Relaxed surfaces of Mo2N (I41/amd)

Miller indices refer to the conventional cell with roughly a = 4.2 Å, c = 8.0 Å. A slab's termination, or an adsorbate's site, needn't be the most stable one. Unless it was free, the lattice is the bulk crystal's, which may come from another functional.

A (112) slab (24 Mo and 12 N atoms), relaxed in RPBE with the first 22 atoms held:
36
Lattice="7.8668 0 0 1.408 7.7398 0 0 0 21.8336" pbc="T T F"
N 4.884 4.674 6.21
N 4.471 7.55 6.296
Mo 3.285 4.34 7.207
Mo 3.501 1.435 7.266
Mo 6.058 3.376 7.311
Mo 8.252 5.383 7.329
Mo 5.643 6.182 7.257
Mo 2.761 7.425 7.27
Mo 6.508 0.691 7.369
Mo 0.872 2.425 7.414
N 4.741 0.211 8.458
N 4.285 3.113 8.458
N 1.511 4.081 8.458
N 8.923 6.983 8.458
Mo 0.184 0.957 9.616
Mo 7.596 3.86 9.616
Mo 4.822 4.827 9.616
Mo 4.366 7.73 9.616
Mo 5.364 1.821 9.717
Mo 2.59 2.789 9.717
Mo 2.134 5.691 9.717
Mo 7.227 6.658 9.717
N 0.765 2.538 10.898
N 5.897 3.582 10.892
N 5.469 6.471 10.865
N 2.628 7.396 10.852
Mo 4.674 0.371 11.919
Mo 6.876 2.094 11.969
Mo 6.573 5.163 12.016
Mo 8.761 7.14 12.027
Mo 2.038 1.343 12.062
Mo 4.175 3.116 12.051
Mo 1.311 4.335 12.078
Mo 3.67 6.191 12.104
N 2.47 2.961 13.04
N 2.08 5.842 13.114

A (112) slab with CO added as an adsorbate (1 C, 24 Mo, 12 N and 1 O atoms), relaxed in RPBE with the first 22 atoms held:
38
Lattice="7.8668 0 0 1.408 7.7398 0 0 0 21.8336" pbc="T T F"
N 4.884 4.674 6.21
N 4.471 7.55 6.296
Mo 3.285 4.34 7.207
Mo 3.501 1.435 7.266
Mo 6.058 3.376 7.311
Mo 8.252 5.383 7.329
Mo 5.643 6.182 7.257
Mo 2.761 7.425 7.27
Mo 6.508 0.691 7.369
Mo 0.872 2.425 7.414
N 4.741 0.211 8.458
N 4.285 3.113 8.458
N 1.511 4.081 8.458
N 8.923 6.983 8.458
Mo 0.184 0.957 9.616
Mo 7.596 3.86 9.616
Mo 4.822 4.827 9.616
Mo 4.366 7.73 9.616
Mo 5.364 1.821 9.717
Mo 2.59 2.789 9.717
Mo 2.134 5.691 9.717
Mo 7.227 6.658 9.717
N 0.758 2.599 10.904
N 5.885 3.542 10.903
N 5.447 6.491 10.898
N 2.682 7.402 10.912
Mo 4.681 0.317 12.027
Mo 1.976 1.31 11.991
Mo 6.97 2.095 12.026
Mo 4.183 3.215 11.99
Mo 6.569 5.128 12.012
Mo 8.777 7.133 12.033
Mo 3.621 5.913 12.082
Mo 1.172 4.295 12.178
N 3.58 1.659 13.028
N 2.042 5.907 13.148
C 7.854 3.74 13.736
O 7.354 3.538 14.796

A (112) slab with CO added as an adsorbate (1 C, 24 Mo, 12 N and 1 O atoms), relaxed in RPBE with the first 22 atoms held:
38
Lattice="7.8668 0 0 1.408 7.7398 0 0 0 21.8336" pbc="T T F"
N 4.884 4.674 6.21
N 4.471 7.55 6.296
Mo 3.285 4.34 7.207
Mo 3.501 1.435 7.266
Mo 6.058 3.376 7.311
Mo 8.252 5.383 7.329
Mo 5.643 6.182 7.257
Mo 2.761 7.425 7.27
Mo 6.508 0.691 7.369
Mo 0.872 2.425 7.414
N 4.741 0.211 8.458
N 4.285 3.113 8.458
N 1.511 4.081 8.458
N 8.923 6.983 8.458
Mo 0.184 0.957 9.616
Mo 7.596 3.86 9.616
Mo 4.822 4.827 9.616
Mo 4.366 7.73 9.616
Mo 5.364 1.821 9.717
Mo 2.59 2.789 9.717
Mo 2.134 5.691 9.717
Mo 7.227 6.658 9.717
N 5.475 6.465 10.833
N 0.794 2.51 10.894
N 5.908 3.63 10.871
N 2.629 7.404 10.881
Mo 4.598 0.289 12.017
Mo 6.865 2.17 11.992
Mo 4.131 3.209 11.982
Mo 1.355 4.269 12.048
Mo 6.561 5.18 12.019
Mo 2.157 1.291 12.068
Mo 3.676 6.076 12.067
Mo 8.818 7.081 12.078
N 2.491 2.929 13.051
N 2.108 5.764 13.127
C 6.358 0.851 13.333
O 7.232 7.567 13.894

A (112) slab with CO added as an adsorbate (1 C, 24 Mo, 12 N and 1 O atoms), relaxed in RPBE with the first 22 atoms held:
38
Lattice="7.8668 0 0 1.408 7.7398 0 0 0 21.8336" pbc="T T F"
N 4.884 4.674 6.21
N 4.471 7.55 6.296
Mo 3.285 4.34 7.207
Mo 3.501 1.435 7.266
Mo 6.058 3.376 7.311
Mo 8.252 5.383 7.329
Mo 5.643 6.182 7.257
Mo 2.761 7.425 7.27
Mo 6.508 0.691 7.369
Mo 0.872 2.425 7.414
N 4.741 0.211 8.458
N 4.285 3.113 8.458
N 1.511 4.081 8.458
N 8.923 6.983 8.458
Mo 0.184 0.957 9.616
Mo 7.596 3.86 9.616
Mo 4.822 4.827 9.616
Mo 4.366 7.73 9.616
Mo 5.364 1.821 9.717
Mo 2.59 2.789 9.717
Mo 2.134 5.691 9.717
Mo 7.227 6.658 9.717
N 0.752 2.541 10.9
N 5.898 3.581 10.891
N 5.48 6.46 10.857
N 2.624 7.394 10.853
Mo 4.661 0.377 11.916
Mo 6.866 2.078 11.97
Mo 4.162 3.115 12.039
Mo 8.767 7.136 12.032
Mo 2.034 1.342 12.051
Mo 1.323 4.333 12.057
Mo 6.529 5.172 12.096
Mo 3.669 6.177 12.101
N 2.454 2.968 13.032
N 2.084 5.858 13.113
C 6.698 5.554 14.076
O 6.783 5.732 15.224

A (112) slab (24 Mo and 12 N atoms), relaxed in RPBE with the first 22 atoms held:
36
Lattice="7.8668 0 0 1.408 7.7398 0 0 0 21.8336" pbc="T T F"
N 4.884 4.674 6.21
N 4.471 7.55 6.296
Mo 3.285 4.34 7.207
Mo 3.501 1.435 7.266
Mo 6.058 3.376 7.311
Mo 8.252 5.383 7.329
Mo 5.643 6.182 7.257
Mo 2.761 7.425 7.27
Mo 6.508 0.691 7.369
Mo 0.872 2.425 7.414
N 4.741 0.211 8.458
N 4.285 3.113 8.458
N 1.511 4.081 8.458
N 8.923 6.983 8.458
Mo 0.184 0.957 9.616
Mo 7.596 3.86 9.616
Mo 4.822 4.827 9.616
Mo 4.366 7.73 9.616
Mo 5.364 1.821 9.717
Mo 2.59 2.789 9.717
Mo 2.134 5.691 9.717
Mo 7.227 6.658 9.717
N 0.751 2.585 10.899
N 5.892 3.555 10.9
N 5.464 6.498 10.894
N 2.691 7.409 10.922
Mo 4.696 0.32 12.04
Mo 1.982 1.338 12
Mo 6.934 2.089 11.989
Mo 4.209 3.211 12.012
Mo 1.304 4.355 11.989
Mo 6.588 5.141 11.992
Mo 8.769 7.134 12.031
Mo 3.677 5.942 12.095
N 3.574 1.659 13.045
N 2.054 5.838 13.106
